Relaxed surfaces of S4HgCd3 (P-43m)

Miller indices refer to the conventional cell with roughly a = 5.9 Å. A slab's termination, or an adsorbate's site, needn't be the most stable one. Unless it was free, the lattice is the bulk crystal's, which may come from another functional.

A (110) slab (9 Cd, 3 Hg and 12 S atoms), relaxed in r2SCAN+rVV10 with the first 8 atoms held:
24
Lattice="5.8596 0 0 0 8.2868 0 0 0 24.7536" pbc="T T F"
Cd 2.93 2.072 11.349
S 1.476 4.143 11.333
Cd 2.93 6.215 11.349
S 1.476 0 11.364
Cd 0 0 13.42
S 4.384 2.057 13.42
Hg 0 4.143 13.42
S 4.384 6.23 13.42
S 1.426 0 6.981
S 1.374 4.143 7.07
Cd 2.573 2.08 7.66
Cd 2.573 6.207 7.66
Hg 0.138 0 9.136
Cd 0.031 4.143 9.204
S 4.433 2.061 9.305
S 4.433 6.226 9.305
S 1.501 0 15.464
S 1.541 4.143 15.466
Cd 2.984 2.055 15.574
Cd 2.984 6.232 15.574
Hg 5.431 0 17.099
Cd 5.523 4.143 17.074
S 4.312 2.1 17.717
S 4.312 6.187 17.717

A (100) slab (9 Cd, 3 Hg and 12 S atoms), relaxed in r2SCAN+rVV10 with the first 14 atoms held:
24
Lattice="5.8596 0 0 0 5.8596 0 0 0 31.9589" pbc="T T F"
S 4.384 1.476 11.574
S 1.476 4.384 11.574
Hg 0 0 13.05
Cd 2.93 2.93 13.05
S 1.476 1.476 14.525
S 4.384 4.384 14.525
Cd 2.93 0 15.979
Cd 0 2.93 15.979
S 4.384 1.476 17.434
S 1.476 4.384 17.434
Hg 0 0 18.909
Cd 2.93 2.93 18.909
S 1.476 1.476 20.385
S 4.384 4.384 20.385
Cd 2.93 2.93 8.39
S 1.287 1.287 8.601
S 4.573 4.573 8.601
Cd 2.93 0 10.101
Cd 0 2.93 10.101
Cd 2.93 0 21.859
Cd 0 2.93 21.859
S 4.221 1.639 23.374
S 1.639 4.221 23.374
Hg 0 0 23.56

A (211) slab (15 Cd, 5 Hg and 20 S atoms), relaxed in r2SCAN+rVV10 with the first 16 atoms held:
40
Lattice="8.2868 0 0 0 10.1492 0 0 0 25.1448" pbc="T T F"
Cd 2.072 0 10.778
Cd 6.215 0 10.778
S 2.087 2.531 10.77
S 6.2 2.531 10.77
Hg 0 3.383 11.974
Cd 4.143 3.383 11.974
S 0 5.939 11.974
S 4.143 5.914 11.992
Cd 2.072 6.766 13.17
Cd 6.215 6.766 13.17
S 2.057 9.297 13.162
S 6.23 9.297 13.162
Cd 0 0 14.367
Hg 4.143 0 14.367
S 0 2.531 14.384
S 4.143 2.556 14.367
S 0.016 2.745 6.985
S 4.16 2.794 6.997
Hg 0.007 0.755 8.127
Cd 4.152 0.796 8.151
S 2.075 6.074 8.184
S 6.271 6.075 8.184
Cd 2.087 3.6 8.301
Cd 6.23 3.602 8.302
Hg 4.175 6.297 9.442
Cd 0.032 6.46 9.503
S 4.142 9.164 9.668
S 8.285 9.153 9.676
S 6.653 5.933 15.528
Cd 2.059 3.405 15.636
Cd 6.198 3.451 15.625
S 2.537 5.957 15.579
Cd 4.849 7.316 16.278
Hg 0.922 7.523 16.338
S 7.647 9.248 16.725
S 3.532 9.278 16.739
Cd 0.104 1.299 17.645
Cd 4.251 1.318 17.656
S 2.128 2.6 18.012
S 6.285 2.598 17.996
